Relaxed point defects in Ti4AlC3 (P63/mmc)

Each is one defect in a periodic cell, named by the atoms that it adds and removes. Nearby atoms may have rearranged, and its site needn't be the most stable one. Unless it was free, the lattice is the bulk crystal's, which may come from another functional.

One Al vacancy (Al13C42Ti56), relaxed in r2SCAN:
111
Lattice="-7.6832 -2.6616 0 6.1466 -5.3231 0 0 0 23.5697" pbc="T T T"
C -1.537 -7.983 0.014
C -3.072 -5.324 0.014
C -0.001 -5.324 0.014
C 3.073 -5.322 0.013
C -4.61 -2.662 0.013
C -1.536 -2.662 0.013
C 1.537 -2.662 0.014
Ti -1.537 -6.21 1.224
Ti 1.54 -6.212 1.21
Ti -6.146 -3.548 1.207
Ti -3.073 -3.545 1.21
Ti -0.001 -3.549 1.207
Ti 3.074 -3.55 1.207
Ti -1.54 -0.889 1.21
C -0.007 -7.095 2.587
C -4.604 -4.438 2.557
C -1.535 -4.443 2.587
C 1.532 -4.44 2.557
C 4.615 -4.431 2.587
C -3.073 -1.774 2.557
C -0.001 -1.768 2.557
Ti -3.103 -5.304 3.617
Ti 0.032 -5.307 3.617
Ti 3.077 -5.326 3.623
Ti -4.609 -2.657 3.623
Ti -1.541 -2.664 3.623
Ti 1.537 -2.662 3.608
Ti -0.002 -0.036 3.617
Al 1.576 -6.198 5.892
Al -6.15 -3.597 5.892
Al -3.104 -3.52 5.892
Al 0.043 -3.528 5.892
Al 3.033 -3.522 5.892
Al -1.546 -0.928 5.892
Ti -3.103 -5.304 8.168
Ti 0.032 -5.307 8.168
Ti 3.077 -5.326 8.162
Ti -4.609 -2.657 8.162
Ti -1.541 -2.664 8.162
Ti 1.537 -2.662 8.177
Ti -0.002 -0.036 8.168
C -0.007 -7.095 9.198
C -4.604 -4.438 9.228
C -1.535 -4.443 9.198
C 1.532 -4.44 9.228
C 4.615 -4.431 9.198
C -3.073 -1.774 9.228
C -0.001 -1.768 9.228
Ti -1.537 -6.21 10.561
Ti 1.54 -6.212 10.575
Ti -6.146 -3.548 10.578
Ti -3.073 -3.545 10.575
Ti -0.001 -3.549 10.578
Ti 3.074 -3.55 10.578
Ti -1.54 -0.889 10.575
C -1.537 -7.983 11.771
C -3.072 -5.324 11.771
C -0.001 -5.324 11.771
C 3.073 -5.322 11.772
C -4.61 -2.662 11.772
C -1.536 -2.662 11.772
C 1.537 -2.662 11.771
Ti 0 -7.096 12.972
Ti -4.609 -4.437 12.976
Ti -1.538 -4.436 12.972
Ti 1.536 -4.436 12.976
Ti 4.611 -4.437 12.972
Ti -3.073 -1.774 12.977
Ti 0 -1.773 12.976
C -1.537 -6.21 14.323
C 1.537 -6.21 14.323
C -6.147 -3.549 14.323
C -3.073 -3.549 14.323
C 0 -3.549 14.323
C 3.073 -3.548 14.323
C -1.537 -0.887 14.323
Ti -3.073 -5.324 15.382
Ti 0 -5.323 15.382
Ti 3.073 -5.323 15.383
Ti -4.61 -2.662 15.383
Ti -1.536 -2.662 15.383
Ti 1.537 -2.662 15.384
Ti 0 0 15.382
Al -0.002 -7.098 17.677
Al -4.61 -4.437 17.677
Al -1.535 -4.438 17.677
Al 1.536 -4.436 17.677
Al 4.611 -4.434 17.677
Al -3.073 -1.774 17.677
Al 0.001 -1.774 17.677
Ti -3.073 -5.324 19.972
Ti 0 -5.323 19.972
Ti 3.073 -5.323 19.971
Ti -4.61 -2.662 19.971
Ti -1.536 -2.662 19.971
Ti 1.537 -2.662 19.971
Ti 0 0 19.972
C -1.537 -6.21 21.032
C 1.537 -6.21 21.032
C -6.147 -3.549 21.031
C -3.073 -3.549 21.032
C 0 -3.549 21.031
C 3.073 -3.548 21.031
C -1.537 -0.887 21.032
Ti 0 -7.096 22.382
Ti -4.609 -4.437 22.379
Ti -1.538 -4.436 22.382
Ti 1.536 -4.436 22.379
Ti 4.611 -4.437 22.382
Ti -3.073 -1.774 22.377
Ti 0 -1.773 22.379
